Relaxed crystal structures

CrMoO4 (P-421m), relaxed in r2SCAN:
{"group": "P-42_1m", "cell": {"a": 4.547, "c": 6.127}, "sites": [["Cr", "2c", 0, 0.5, 0.1292], ["Mo", "2c", 0, 0.5, 0.644], ["O", "4e", 0.3058, 0.8058, 0.1202], ["O", "4e", 0.299, 0.799, 0.6194]]}

Fe3MoO6 (R3), relaxed in r2SCAN:
{"group": "R3", "cell": {"a": 5.106, "c": 13.803}, "sites": [["Fe", "3a", 0, 0, 0.143], ["Mo", "3a", 0, 0, 0.3462], ["Fe", "3a", 0, 0, 0.6457], ["Fe", "3a", 0, 0, 0.8544], ["O", "9b", 0.314, -0.0025, 0.25], ["O", "9b", 0.6947, 0.0012, 0.7491]]}

CuFe3O6 (Cm), relaxed in r2SCAN:
{"group": "Cm", "cell": {"a": 12.462, "b": 3.031, "c": 5.837, "beta": 103.89}, "sites": [["Fe", "2a", 0.0905, 0, 0.795], ["Fe", "2a", 0.9084, 0, 0.2016], ["Fe", "2a", 0.3409, 0, 0.6781], ["Cu", "2a", 0.6591, 0, 0.3223], ["O", "2a", 0.1615, 0, 0.104], ["O", "2a", 0.836, 0, 0.8902], ["O", "2a", 0.1717, 0, 0.5643], ["O", "2a", 0.8254, 0, 0.4267], ["O", "2a", 0.498, 0, 0.2507], ["O", "2a", 0.499, 0, 0.7379]]}
